Relaxed structures: Pm-3m LaCd(111) on C2/m NbSb2(10-1)

4 cells of LaCd(111) on 3 of NbSb2(10-1), with [1-21] along [101]; the film is strained by −0.7% and −1.2% in the plane and +0.9% along its normal. The learned potential PET-MAD placed the film on the substrate, for up to three pairs of terminations. DFT then relaxed up to 6 Å on each side of the interface, with the rest of the substrate held and the rest of the film rigid, and the same atoms of each slab alone.

The interface (24 Cd, 24 La, 18 Nb and 36 Sb atoms), relaxed in r2SCAN+rVV10:
102
Lattice="0 9.4491 0 -10.9735 0 0 0 0 38.4" pbc="T T F"
Sb -9.142 2.594 7.078
Sb -5.484 2.594 7.078
Sb -1.826 2.594 7.078
Sb -9.139 6.398 7.568
Sb -5.481 6.398 7.568
Sb -1.823 6.398 7.568
Nb -7.318 4.447 8.502
Nb -3.66 4.447 8.502
Nb -0.002 4.447 8.502
Nb -7.315 1.426 9.036
Nb -3.657 1.426 9.036
Nb 0.001 1.426 9.036
Sb -9.14 8.643 9.361
Sb -5.482 8.643 9.361
Sb -1.824 8.643 9.361
Sb -9.144 3.189 10.346
Sb -5.486 3.189 10.346
Sb -1.828 3.189 10.346
Sb -7.316 5.905 10.959
Sb -3.658 5.905 10.959
Sb -0.001 5.905 10.959
Sb -7.315 0.344 11.67
Sb -3.657 0.344 11.67
Sb 0.001 0.344 11.67
Nb -9.145 7.701 12.251
Nb -5.487 7.701 12.251
Nb -1.829 7.701 12.251
Nb -9.148 4.644 12.922
Nb -1.827 4.65 12.916
Nb -5.491 4.652 12.934
Sb -10.969 2.522 13.446
Sb -3.667 2.558 13.437
Sb -7.316 2.547 13.455
Sb -10.971 6.486 14.2
Sb -7.317 6.485 14.212
Sb -3.659 6.496 14.233
Sb -5.429 9.138 14.809
Sb -1.864 9.136 14.807
Sb -9.142 9.162 14.779
Sb -9.206 3.699 15.706
Sb -1.785 3.674 15.671
Sb -5.517 3.657 15.764
Nb -3.625 1.5 16.048
Nb -10.956 1.511 16.121
Nb -7.35 1.475 16.068
Nb -7.243 8.019 16.688
Nb -0.012 8.031 16.673
Nb -3.682 7.94 16.859
Sb -1.747 5.971 17.59
Sb -9.138 6.174 17.68
Sb -5.514 5.891 17.865
Sb -1.869 0.455 18.069
Sb -5.415 0.644 18.056
Sb -9.142 0.368 18.183
La -7.91 3.419 18.675
La -3.356 3.423 18.651
La -0.3 7.721 19.804
La -6.908 7.956 19.81
Cd -3.562 6.8 19.939
Cd -0.402 2.043 20.306
Cd -8.976 5.775 20.744
Cd -5.957 1.836 20.791
La -3.216 0.217 21.205
La -1.098 5.031 21.532
La -8.85 0.321 21.632
La -5.811 5.048 21.576
Cd -8.888 3.488 22.485
Cd -3.475 3.122 22.658
Cd -5.975 8.355 22.85
Cd -0.68 8.208 22.956
La -0.616 1.923 23.743
La -3.387 6.544 23.677
La -8.841 6.6 23.812
La -6.211 1.939 23.934
Cd -8.878 0.307 24.956
Cd -3.391 0.307 24.956
Cd -6.135 5.032 24.956
Cd -0.648 5.032 24.956
La -8.878 3.457 26.093
La -3.391 3.457 26.093
La -6.135 8.181 26.093
La -0.648 8.181 26.093
Cd -6.138 1.884 27.217
Cd -0.651 1.884 27.217
Cd -8.881 6.609 27.217
Cd -3.394 6.609 27.217
La -8.883 0.318 28.284
La -3.396 0.318 28.284
La -6.14 5.043 28.284
La -0.653 5.043 28.284
Cd -8.882 3.471 29.631
Cd -3.395 3.471 29.631
Cd -6.138 8.196 29.631
Cd -0.652 8.196 29.631
La -6.136 1.904 30.562
La -0.649 1.904 30.562
La -8.879 6.628 30.562
La -3.393 6.628 30.562
Cd -8.875 0.337 31.44
Cd -3.388 0.337 31.44
Cd -6.132 5.061 31.44
Cd -0.645 5.061 31.44

The strained slab of Pm-3m LaCd(111) alone (24 Cd and 24 La atoms), relaxed in r2SCAN+rVV10:
48
Lattice="0 9.4491 0 -10.9735 0 0 0 0 25.6" pbc="T T F"
La -8.879 3.367 6.819
La -3.39 3.374 6.848
La -0.596 8.117 6.847
La -6.187 8.12 6.851
Cd -3.391 6.559 7.581
Cd -6.139 1.821 7.778
Cd -0.644 1.816 7.775
Cd -8.878 6.481 7.788
La -3.392 0.246 8.93
La -6.066 5.013 8.938
La -0.715 5.008 8.94
La -8.877 0.26 8.972
Cd -3.391 3.381 10.125
Cd -8.875 3.486 10.068
Cd -6.137 8.171 10.124
Cd -0.644 8.17 10.121
La -3.389 6.582 11.134
La -6.154 1.869 11.18
La -0.625 1.869 11.179
La -8.876 6.606 11.176
Cd -8.876 0.309 12.326
Cd -3.389 0.309 12.326
Cd -6.133 5.034 12.326
Cd -0.646 5.034 12.326
La -8.876 3.459 13.463
La -3.389 3.459 13.463
La -6.133 8.184 13.463
La -0.646 8.184 13.463
Cd -6.136 1.886 14.587
Cd -0.649 1.886 14.587
Cd -8.879 6.611 14.587
Cd -3.392 6.611 14.587
La -8.881 0.32 15.654
La -3.394 0.32 15.654
La -6.138 5.045 15.654
La -0.651 5.045 15.654
Cd -8.88 3.474 17.001
Cd -3.393 3.474 17.001
Cd -6.136 8.198 17.001
Cd -0.65 8.198 17.001
La -6.134 1.906 17.932
La -0.647 1.906 17.932
La -8.877 6.63 17.932
La -3.39 6.63 17.932
Cd -8.873 0.339 18.81
Cd -3.386 0.339 18.81
Cd -6.13 5.064 18.81
Cd -0.643 5.064 18.81

The interface (24 Cd, 24 La, 18 Nb and 36 Sb atoms), relaxed in r2SCAN+rVV10:
102
Lattice="0 9.4491 0 -10.9735 0 0 0 0 38.4" pbc="T T F"
Sb -9.142 2.594 6.887
Sb -5.484 2.594 6.887
Sb -1.826 2.594 6.887
Sb -9.139 6.398 7.377
Sb -5.481 6.398 7.377
Sb -1.823 6.398 7.377
Nb -7.318 4.447 8.31
Nb -3.66 4.447 8.31
Nb -0.002 4.447 8.31
Nb -7.315 1.426 8.844
Nb -3.657 1.426 8.844
Nb 0.001 1.426 8.844
Sb -9.14 8.643 9.169
Sb -5.482 8.643 9.169
Sb -1.824 8.643 9.169
Sb -9.144 3.189 10.154
Sb -5.486 3.189 10.154
Sb -1.828 3.189 10.154
Sb -7.316 5.905 10.767
Sb -3.658 5.905 10.767
Sb -0.001 5.905 10.767
Sb -7.315 0.344 11.479
Sb -3.657 0.344 11.479
Sb 0.001 0.344 11.479
Nb -9.145 7.701 12.06
Nb -5.487 7.701 12.06
Nb -1.829 7.701 12.06
Nb -9.141 4.644 12.734
Nb -5.478 4.634 12.727
Nb -1.835 4.645 12.737
Sb -7.337 2.539 13.26
Sb -3.636 2.523 13.275
Sb -10.968 2.557 13.258
Sb -10.964 6.482 14.032
Sb -7.314 6.486 14.014
Sb -3.657 6.499 14.009
Sb -5.468 9.13 14.626
Sb -1.832 9.113 14.623
Sb -9.143 9.151 14.588
Sb -5.462 3.656 15.483
Sb -9.131 3.675 15.607
Sb -1.876 3.685 15.559
Nb -7.269 1.489 15.892
Nb -0.058 1.508 15.86
Nb -3.659 1.466 15.953
Nb -7.341 7.967 16.534
Nb -3.661 7.948 16.587
Nb -10.889 7.951 16.564
Sb -5.438 5.9 17.196
Sb -1.777 5.975 17.356
Sb -8.999 5.992 17.646
Sb -9.175 0.6 17.679
Sb -1.765 0.308 17.804
Sb -5.563 0.338 17.953
Cd -0.175 2.344 19.235
Cd -5.239 3.908 19.329
Cd -2.958 7.446 19.604
Cd -9.28 8.168 19.663
La -0.097 5.572 20.038
La -6.244 6.993 19.96
La -3.405 1.356 20.239
La -7.849 1.89 20.16
Cd -0.501 9.193 21.24
Cd -3.08 4.842 21.363
Cd -8.386 4.843 21.746
Cd -5.83 0.03 21.896
La -0.342 2.97 22.556
La -5.659 3.301 22.651
La -3.023 7.788 22.82
La -8.709 8.024 22.804
Cd -0.285 6.155 23.59
Cd -5.907 6.399 23.565
Cd -8.434 1.712 23.701
Cd -3.089 1.555 23.798
La -5.801 0.032 24.953
La -0.315 0.032 24.953
La -8.545 4.757 24.953
La -3.058 4.757 24.953
Cd -5.801 3.182 26.09
Cd -0.315 3.182 26.09
Cd -8.545 7.906 26.09
Cd -3.058 7.906 26.09
La -8.549 1.616 27.186
La -3.062 1.616 27.186
La -5.806 6.34 27.186
La -0.319 6.34 27.186
Cd -5.803 0.042 28.368
Cd -0.316 0.042 28.368
Cd -8.546 4.766 28.368
Cd -3.06 4.766 28.368
La -5.803 3.2 29.486
La -0.317 3.2 29.486
La -8.547 7.925 29.486
La -3.06 7.925 29.486
Cd -8.549 1.635 30.562
Cd -3.062 1.635 30.562
Cd -5.805 6.359 30.562
Cd -0.319 6.359 30.562
La -5.806 0.067 31.599
La -0.319 0.067 31.599
La -8.55 4.791 31.599
La -3.063 4.791 31.599

The strained slab of Pm-3m LaCd(111) alone (24 Cd and 24 La atoms), relaxed in r2SCAN+rVV10:
48
Lattice="0 9.4491 0 -10.9735 0 0 0 0 25.6" pbc="T T F"
Cd -5.757 3.123 6.769
Cd -0.273 3.115 6.777
Cd -8.524 7.831 6.762
Cd -3.037 7.83 6.76
La -8.496 1.537 7.63
La -3.02 1.534 7.635
La -5.777 6.275 7.646
La -0.292 6.27 7.641
Cd -8.521 4.703 8.63
Cd -3.032 4.7 8.629
Cd -0.271 9.438 8.644
Cd -5.761 9.437 8.661
La -5.77 3.148 9.956
La -0.283 3.137 9.957
La -8.511 7.854 9.953
La -3.014 7.855 9.952
Cd -8.509 1.572 10.954
Cd -3.029 1.573 10.956
Cd -5.764 6.31 10.967
Cd -0.278 6.301 10.964
La -5.766 0.009 12.148
La -0.279 0.009 12.148
La -8.509 4.734 12.148
La -3.023 4.734 12.148
Cd -5.766 3.159 13.285
Cd -0.279 3.159 13.285
Cd -8.509 7.883 13.285
Cd -3.023 7.883 13.285
La -8.513 1.593 14.38
La -3.027 1.593 14.38
La -5.77 6.317 14.38
La -0.283 6.317 14.38
Cd -5.768 0.019 15.563
Cd -0.281 0.019 15.563
Cd -8.511 4.744 15.563
Cd -3.024 4.744 15.563
La -5.768 3.178 16.681
La -0.281 3.178 16.681
La -8.511 7.902 16.681
La -3.024 7.902 16.681
Cd -8.513 1.612 17.757
Cd -3.026 1.612 17.757
Cd -5.77 6.336 17.757
Cd -0.283 6.336 17.757
La -5.771 0.044 18.794
La -0.284 0.044 18.794
La -8.514 4.768 18.794
La -3.027 4.768 18.794
